Relaxed structures: amorphous Si79Al21 oxynitride with 25% N

A learned potential made each cell by melting and quenching, and DFT then relaxed it at 0 K.

A cell of the glass, with its volume free (Al8N16O48Si30), relaxed in r2SCAN+rVV10:
102
Lattice="11.0144 0 0 0 11.0144 0 0 0 11.0144" pbc="T T T"
Si 10.876 6.043 0.038
Si 8.312 1.189 0.112
Si 2.069 1.629 0.238
O 7.072 6.421 0.225
Si 3.677 7.212 0.692
O 10.438 4.717 0.904
Al 1.045 8.662 0.917
Al 7.936 9.066 0.883
O 0.754 0.941 0.951
O 0.006 7.288 1.033
Si 9.045 3.962 1.114
N 7.757 10.876 1.077
Si 4.632 1.892 1.164
O 3.139 1.323 1.39
N 8.813 2.319 1.377
O 4.701 3.475 1.551
O 4.764 8.129 1.556
O 2.932 6.188 1.705
Si 7.302 6.263 1.814
O 5.631 1.15 2.142
O 8.386 5.005 2.33
N 7.888 7.796 2.268
O 5.938 5.619 2.384
N 1.243 9.659 2.427
Si 0.799 0.3 2.537
Si 6.915 0.258 2.529
O 10.214 0.394 2.852
Si 5.07 4.363 2.881
Si 9.283 1.729 2.952
Si 5.011 8.751 3.051
O 1.279 4.643 3.193
Si 2.381 5.808 3.161
N 6.36 9.831 3.181
O 7.863 1.121 3.56
O 3.652 9.296 3.638
N 1.657 1.312 3.673
N 10.084 3.038 3.652
Si 7.239 8.451 3.743
Si 2.068 8.926 3.743
O 6.036 3.415 3.809
O 1.975 7.278 3.829
Al 0.9 3.071 3.934
N 3.766 4.924 3.872
Al 9.381 4.682 3.973
O 5.807 7.663 4.027
O 10.183 6.202 4.416
O 8.171 8.583 5.017
O 1.667 9.808 5.05
Si 1.702 0.445 5.175
Si 5.878 2.602 5.189
O 5.347 1.044 5.368
Si 3.437 4.339 5.421
O 0.201 0.801 5.636
O 1.74 3.678 5.599
N 8.909 4.629 5.821
N 4.464 3.182 6.032
Si 9.851 6.037 5.99
O 7.158 2.697 6.122
O 2.935 5.546 6.429
N 2.736 0.85 6.514
Si 4.273 1.51 6.558
Si 8.644 8.777 6.561
O 9.452 10.168 6.63
Si 8.537 3.255 6.707
Si 10.275 0.5 6.876
Si 1.611 4.737 6.937
O 0.201 5.559 7.035
N 9.527 7.386 6.958
N 9.525 1.961 7.168
O 7.395 9.033 7.559
O 0.326 0.14 8.121
Al 2.144 0.215 8.127
O 4.932 1.343 8.058
O 1.994 4.003 8.31
Al 10.654 6.959 8.332
O 8.324 3.705 8.354
O 1.144 7.73 8.531
O 2.791 9.739 8.654
Al 9.632 2.377 8.926
Si 6.887 8.994 9.084
O 6 7.614 9.168
O 6.139 4.809 9.344
Si 5.74 0.982 9.435
O 6.084 10.406 9.395
O 10.885 3.356 9.539
Si 1.92 8.716 9.519
Si 7.262 3.675 9.621
O 1.86 0.93 9.791
Si 1.295 4.015 9.795
O 9.932 6.384 9.784
Al 0.122 0.165 9.987
N 9.532 0.922 10.023
N 7.071 1.987 9.963
Si 5.941 6.273 10.072
O 8.037 8.837 10.207
O 1.256 5.526 10.345
O 0.598 9.542 10.385
O 4.706 1.437 10.613
O 4.476 6.226 10.709
O 8.176 4.222 10.811
O 2.134 3.195 10.917
N 2.563 8.192 10.976

A cell of the glass, with its volume free (Al8N16O48Si30), relaxed in r2SCAN+rVV10:
102
Lattice="11.1772 0 0 0 11.1772 0 0 0 11.1772" pbc="T T T"
O 10.351 4.919 0.147
Al 9.949 10.496 0.4
Si 4.445 6.94 0.477
Al 5.301 9.92 0.64
O 10.423 8.856 0.738
O 11.066 2.675 0.828
N 5.645 8.109 0.847
O 8.255 10.734 0.766
Si 0.369 1.175 0.959
O 3.993 11.004 0.981
Si 3.486 1.336 1.078
Si 7.142 7.363 1.159
Si 0.007 4.174 1.338
O 1.585 4.708 1.298
O 1.917 1.261 1.362
O 7.081 5.867 1.81
O 3.68 6.357 1.793
N 10.693 0.182 1.937
Si 9.909 8.274 2.136
N 8.144 8.412 2.056
O 4.243 2.322 2.18
Si 7.77 10.11 2.153
O 6.099 10.424 2.275
Si 2.487 5.491 2.388
O 10.273 6.766 2.494
N 10.732 4.295 2.959
O 10.509 9.13 3.396
Si 10.25 10.743 3.409
Si 4.364 3.178 3.544
O 3.31 4.448 3.517
Al 7.019 5.412 3.483
N 8.509 10.782 3.519
Si 11.131 5.895 3.554
N 1.578 6.25 3.586
Si 5.068 10.334 3.628
O 3.678 0.021 3.757
O 5.869 3.838 3.827
O 4.693 8.788 3.777
O 6.216 6.67 4.306
N 8.236 4.343 4.395
Si 9.919 4.09 4.475
O 7.515 1.819 4.563
Si 7.665 0.242 4.811
O 10.854 0.204 4.759
O 4.11 2.291 4.863
Si 5.094 7.644 4.894
N 6.076 10.839 4.889
Si 7.08 3.281 4.987
O 10.517 5.555 5.035
Al 2.59 5.67 4.99
Si 3.311 0.879 5.133
O 10.514 2.79 5.32
O 3.766 6.859 5.288
O 1.786 1.374 5.41
Si 0.153 1.429 5.733
O 8.404 0.007 6.236
O 2.091 4.691 6.325
N 5.68 8.565 6.273
Si 5.462 10.27 6.377
N 3.898 11.095 6.449
N 6.541 3.409 6.571
O 6.776 6.2 7.012
O 4.472 5.042 7.092
O 10.312 9.167 7.093
N 11.022 0.836 7.326
Si 6.021 4.839 7.311
Si 0.229 10.342 7.309
Si 6.397 7.699 7.575
Si 2.964 4.909 7.66
N 1.691 9.789 7.71
Si 8.002 0.121 7.81
N 6.374 10.762 7.766
Si 2.917 10.87 7.87
Al 6.618 2.641 8.242
N 7.922 8.049 8.29
O 8.004 1.648 8.376
O 2.578 6.264 8.416
Si 9.339 9.028 8.416
O 2.575 1.156 8.552
O 3.109 3.66 8.715
O 5.234 7.585 8.691
O 5.144 1.664 8.874
O 6.299 4.302 8.896
N 9.14 10.647 8.908
Al 10.201 1.218 9.042
O 4.028 10.292 8.955
O 9.086 5.426 9.103
Al 3.568 7.469 9.074
Si 5.433 11.096 9.122
Si 3.535 2.232 9.262
O 10.075 2.919 9.441
Si 8.704 6.961 9.432
O 9.988 7.969 9.51
Si 9.414 4.177 10.189
O 6.07 10.758 10.505
O 10.984 0.515 10.629
Al 6.701 5.045 10.575
O 3.354 7.712 10.741
O 7.948 3.87 10.844
O 7.695 6.745 10.765
O 3.633 2.165 10.853
O 5.132 5.631 10.963

A cell of the glass, with its volume free (Al8N16O48Si30), relaxed in r2SCAN+rVV10:
102
Lattice="10.9908 0 0 0 10.9908 0 0 0 10.9908" pbc="T T T"
N 7.359 1.359 0.11
O 9.25 10.349 0.051
O 3.741 0.424 0.208
O 3.128 8.726 0.229
Si 4.252 9.907 0.208
O 1.528 2.683 0.344
O 0.631 9.434 0.343
O 9.757 7.572 0.361
Si 10.082 9.138 0.758
Al 2.725 1.579 1.003
Si 0.563 3.789 1.024
Si 3.193 4.564 1.283
O 5.183 9.56 1.548
O 3.77 2.956 1.57
Al 5.441 3.662 1.693
N 4.626 5.274 1.841
Si 7.345 1.519 1.862
O 10.541 2.979 1.967
N 1.673 4.809 1.967
O 2.079 0.659 2.282
O 9.871 9.238 2.348
N 7.001 3.131 2.36
O 6.094 0.722 2.528
O 8.802 1.083 2.464
O 8.403 5.458 2.451
Si 5.885 10.144 2.955
Si 9.926 2.065 3.128
O 7.429 9.67 3.168
Si 8.064 4.106 3.261
Si 4.706 6.114 3.293
O 5.969 7.113 3.359
O 3.152 6.582 3.543
Al 7.626 6.589 3.535
Si 2.008 5.379 3.56
Si 8.91 9.198 3.649
Si 1.553 0.635 3.76
O 0.06 1.244 3.897
O 9.141 3.169 4.022
O 0.728 6.036 4.249
O 8.659 7.729 4.249
O 2.618 4.13 4.428
O 4.948 5.022 4.489
N 5.095 10.003 4.535
N 1.636 10.095 4.504
O 7.457 4.989 4.607
O 2.586 1.519 4.717
O 9.781 10.005 4.79
Al 3.349 9.949 5.156
Si 0.251 9.664 5.413
Si 2.287 2.94 5.468
Si 6.108 4.74 5.546
Si 0.78 6.588 5.766
O 0.276 8.106 5.789
O 7.457 0 5.897
O 0.802 3.18 5.904
Si 6.029 10.274 6.044
O 5.974 3.247 6.069
O 2.222 6.561 6.508
O 10.789 5.639 6.575
O 9.627 1.751 6.695
N 6.159 5.969 6.719
O 3.251 2.682 6.896
N 3.118 9.445 6.946
O 0.359 10.376 6.92
N 5.039 0.372 6.996
Al 8.539 0.591 7.1
O 8.687 6.849 7.121
N 6.311 8.834 7.081
Al 5.277 2.187 7.209
Al 10.666 2.989 7.221
Si 7.176 7.29 7.257
Al 2.675 7.747 7.656
Si 9.768 5.779 7.801
Si 1.629 10.046 7.869
Si 4.016 10.587 8.084
N 9.605 4.165 8.244
Si 5.39 6.067 8.218
Si 2.391 2.085 8.296
N 2.519 0.402 8.437
O 0.949 2.658 8.43
O 4.224 7.272 8.365
O 4.785 4.658 8.602
Si 5.571 8.492 8.64
O 6.278 2.33 8.655
O 8.349 0.177 8.756
N 6.564 7.124 8.938
N 1.622 8.685 8.874
O 10.309 6.64 9.052
O 3.56 2.517 9.351
N 4.836 9.771 9.45
Si 9.514 3.671 9.866
Si 4.219 3.861 9.866
O 9.732 2.025 10.101
Si 6.838 2.673 10.111
Si 8.744 0.678 10.241
O 7.92 3.871 10.245
Si 10.672 6.401 10.61
Si 1.668 8.452 10.561
O 3.204 4.796 10.653
O 5.516 3.445 10.829
N 10.55 4.683 10.909
O 1.224 6.904 10.851

A cell of the glass, with its volume free (Al8N16O48Si30), relaxed in r2SCAN+rVV10:
102
Lattice="10.9493 0 0 0 10.9493 0 0 0 10.9493" pbc="T T T"
O 8.014 5.835 0.001
O 4.226 3.772 0.227
O 0.94 2.241 0.317
O 9.534 3.575 0.33
Si 0.282 8.279 0.568
O 4.164 0.477 0.691
Si 4.881 5.192 0.655
O 10.567 9.746 0.815
O 3.873 6.4 1.043
Si 10.501 2.554 1.144
O 1.755 8.01 1.203
O 9.732 1.16 1.427
O 10.265 7.245 1.355
N 5.951 9.842 1.663
O 5.983 5.051 1.812
Al 7.429 5.928 1.775
Si 2.562 6.798 1.897
O 1.626 5.496 1.952
Si 9.961 10.635 2.037
Si 4.49 10.741 2.108
N 7.752 7.613 2.37
N 10.801 3.338 2.62
O 8.974 5.485 2.665
Si 9.361 7.176 2.688
Si 7.149 9.19 2.684
N 3.195 9.903 2.728
O 8.575 10.064 2.667
Al 1.488 4.031 2.763
O 4.699 1.179 3.166
N 0.168 10.41 3.294
O 2.96 7.128 3.459
Si 9.632 4.171 3.559
Si 1.939 10.444 3.594
N 2.811 3.44 3.807
Si 3.564 1.879 4.048
N 10.194 7.663 4.108
O 6.589 9.174 4.243
N 8.409 3.435 4.341
O 2.306 0.905 4.371
Si 10.743 9.281 4.529
O 10.561 5.049 4.62
Si 2.37 7.66 4.83
N 1.554 9.257 4.94
Si 10.636 6.493 5.315
O 5.522 6.89 5.279
Si 2.875 3.761 5.484
O 1.261 6.687 5.476
Si 6.425 8.243 5.546
O 4.112 2.553 5.591
Si 8.722 2.859 5.817
O 9.882 9.591 5.824
O 8.653 1.134 5.876
O 7.861 7.532 5.932
O 3.312 8.097 6.078
N 3.405 5.174 6.18
O 1.673 3.263 6.423
Si 4.948 5.892 6.393
Si 2.399 9.41 6.541
O 0.36 0.93 6.615
O 5.933 4.583 6.616
O 10.055 3.239 6.692
Al 9.868 0.024 6.81
Al 5.431 2.661 6.811
O 9.991 6.624 6.918
O 5.946 9.012 6.855
N 5.79 0.89 7.003
Si 7.393 1.113 7.025
N 7.463 2.862 7.049
O 3.395 10.519 7.038
Si 0.467 2.45 7.111
Si 8.4 7.099 7.37
O 1.245 9.144 7.62
Al 5.048 10.304 7.577
Si 3.04 5.675 7.845
O 8.207 10.848 7.783
O 4.484 6.501 7.86
Si 6.941 4.218 8.09
O 1.663 6.387 8.06
N 7.4 6.006 8.254
O 8.649 8.312 8.43
O 5.415 3.344 8.601
O 0.575 2.403 8.732
O 10.233 10.362 8.71
Al 0.157 6.683 8.759
O 3.089 4.509 8.945
Si 8.68 9.833 9.01
Si 0.777 9.656 9.111
O 7.896 3.794 9.372
O 10.139 5.435 9.44
O 4.989 10.201 9.41
N 3.201 1.92 9.477
Si 4.014 3.357 9.602
Si 1.541 1.641 9.816
Si 6.842 6.518 9.828
N 0.338 8.165 9.835
N 1.721 10.85 9.81
Al 3.595 0.208 10.064
Si 9.001 4.628 10.208
O 5.588 5.576 10.182
O 6.509 7.98 10.267
O 7.848 10.204 10.286
Al 6.204 9.645 10.743

A cell of the glass, with its volume free (Al8N16O48Si30), relaxed in r2SCAN+rVV10:
102
Lattice="11.1248 0 0 0 11.1248 0 0 0 11.1248" pbc="T T T"
O 0.825 8.958 0.196
O 10.249 11.083 0.161
O 1.43 4.012 0.418
Si 0.651 10.521 0.357
Si 11.113 3.337 0.713
Si 6.231 5.817 0.658
Si 2.494 5.166 0.786
N 7.352 7.302 1.149
N 1.75 6.68 1.178
O 4.985 6.728 1.302
O 5.396 9.493 1.264
O 10.123 4.449 1.386
O 6.578 4.451 1.366
O 0.114 2.115 1.741
O 3.543 4.513 1.841
Si 5.862 7.978 1.902
O 10.129 7.29 2.026
O 0.636 10.726 1.99
Al 10.3 0.729 2.063
Si 0.562 6.894 2.388
Si 8.56 7.143 2.632
Si 4.865 10.016 2.848
O 3.261 10.134 2.915
Si 6.966 4.364 2.978
Si 9.944 4.707 2.964
N 8.372 5.436 3.106
Al 1.588 9.908 3.194
N 5.615 0.272 3.335
N 9.008 0.58 3.296
O 7.18 2.827 3.324
O 5.322 8.491 3.349
Si 4.02 4.201 3.367
N 0.327 5.515 3.409
Al 7.247 1.108 3.452
O 1.19 8.132 3.515
O 3.936 2.638 3.729
O 5.524 4.821 3.651
N 8.11 8.238 3.772
O 9.982 3.366 3.859
O 2.937 4.932 4.322
Al 4.539 1.228 4.441
O 0.77 10.631 4.527
Si 1.386 5.106 4.715
Si 9.143 0.477 4.989
O 10.345 7.731 5.101
Si 0.79 7.825 5.209
Si 8.914 8.533 5.201
O 7.506 0.806 5.361
Si 10.216 3.352 5.452
O 9.367 10.107 5.537
O 1.468 6.445 5.64
N 0.767 3.849 5.707
O 2.844 0.098 5.803
N 9.936 1.716 5.948
Si 1.347 10.539 6.013
O 9.183 4.462 6.069
N 5.058 1.178 6.203
N 1.417 8.877 6.4
O 7.116 3.002 6.592
Si 6.645 1.467 6.666
O 8.424 8.089 6.737
Si 3.626 0.879 7.021
O 0.62 0.284 7.16
Si 1.51 3.478 7.218
Si 7.98 4.256 7.166
N 2.891 2.381 7.295
Si 10.637 1.409 7.479
O 6.93 5.477 7.453
O 0.285 2.749 7.974
O 10.777 7.566 7.953
Si 1.112 8.28 8.036
O 6.867 0.809 8.119
Si 3.794 3.551 8.087
N 2.476 4.646 8.055
Si 9.296 8.238 8.105
O 4.54 6.323 8.364
O 3.462 11.112 8.38
O 8.724 3.965 8.53
O 9.632 9.73 8.542
O 9.606 1.182 8.728
N 5.244 3.725 8.726
Si 5.821 5.317 8.66
O 1.291 9.695 8.84
Si 3.041 6 8.941
N 2.035 7.304 9.061
O 8.577 7.545 9.413
Si 2.535 10.449 9.523
Al 8.965 2.728 9.643
Si 6.766 0.844 9.785
Al 9.313 10.856 9.76
O 6.145 8.584 9.993
N 6.53 5.918 10.146
O 5.297 0.387 10.293
O 7.467 2.187 10.32
Si 7.242 7.481 10.27
O 7.714 10.761 10.33
O 3.419 9.35 10.415
O 10.391 2.883 10.522
O 3.296 5.57 10.53
O 1.774 0.25 10.647
Al 5.159 9.826 10.635
Al 2.054 7.84 10.843

A cell of the glass, with its volume free (Al8N16O48Si30), relaxed in r2SCAN+rVV10:
102
Lattice="10.9611 0 0 0 10.9611 0 0 0 10.9611" pbc="T T T"
Si 5.404 1.417 0.063
Si 8.461 1.797 0.119
O 1.868 10.829 0.097
O 1.387 5.972 0.438
O 6.907 1.82 0.512
Si 0.392 7.123 0.972
Al 4.079 7.66 0.956
O 9.381 2.317 1.333
O 4.11 4.434 1.301
O 5.705 6.851 1.264
O 8.771 8.563 1.273
O 3.724 9.295 1.282
O 4.661 0.897 1.39
Si 2.286 10.007 1.415
N 1.171 8.541 1.884
O 10.3 6.489 1.979
O 10.471 0.087 2.059
O 3.252 6.716 2.322
Si 10.119 1.572 2.578
Al 8.961 7.375 2.603
N 2.423 0.022 2.844
Si 3.992 0.824 2.865
Al 3.744 4.941 2.891
Al 10.677 9.58 2.871
O 7.62 6.444 2.979
Si 6.07 6.726 2.966
Si 2.204 7.696 3.142
O 3.499 2.348 3.17
O 0.416 2.406 3.161
O 5.619 8.268 3.259
N 5.294 5.43 3.716
O 9.03 1.433 3.774
O 1.127 6.699 3.839
O 9.535 8.554 3.8
Al 1.927 2.564 3.899
N 4.901 0.027 4.119
O 7.272 3.401 4.106
N 3.083 8.729 4.125
N 2.526 4.425 4.346
Si 4.756 9.251 4.259
O 0.55 9.801 4.351
Si 2.102 10.143 4.376
Si 6.1 4.33 4.772
Si 8.21 2.292 4.857
Si 1.393 5.588 4.974
N 5.032 3.135 5.36
O 8.491 7.235 5.516
Si 9.5 8.512 5.502
Al 5.511 1.259 5.585
O 2.423 2.244 5.713
O 9.233 3.193 5.719
Si 3.455 3.546 5.663
O 0.133 4.92 5.702
O 5.308 8.686 5.689
O 2.401 10.663 5.814
N 7.355 1.236 5.882
O 6.716 5.309 5.955
O 8.816 9.868 6.026
O 2.083 6.544 6.128
O 10.728 8.109 6.465
Si 7.78 6.317 6.636
Si 9.95 4.252 6.659
Si 8.134 0.124 6.901
Al 2.857 0.853 6.965
O 3.205 4.326 7.05
N 4.661 0.825 7.149
Si 5.315 7.901 7.074
O 8.974 5.4 7.285
Si 2.847 5.823 7.455
Al 1.095 7.695 7.45
N 6.906 7.44 7.611
N 4.129 6.88 7.675
O 10.552 3.355 7.868
N 9.357 0.688 8.024
N 7.034 10.339 8.03
O 2.227 8.82 8.148
Si 5.375 10.835 8.294
N 4.966 9.106 8.364
O 2.115 0.659 8.497
N 1.558 6.195 8.514
Si 6.897 8.753 8.748
Si 9.969 2.157 8.784
Si 3.558 8.16 8.79
Si 9.401 10.511 9.349
O 8.625 8.912 9.444
O 10.957 10.077 9.469
Si 1.122 0.313 9.677
O 0.174 1.65 9.818
O 8.774 2.709 9.759
O 5.295 0.289 9.878
O 3.198 4.726 9.856
Si 2.282 6.063 10.042
O 6.356 8.078 10.185
O 5.787 5.229 10.276
N 3.345 7.4 10.296
O 4.778 2.747 10.354
O 10.589 7.652 10.586
O 8.77 0.232 10.664
Si 4.488 4.272 10.728
O 8.155 6.488 10.722
Si 6.527 6.563 10.774
Si 9.006 7.903 10.786
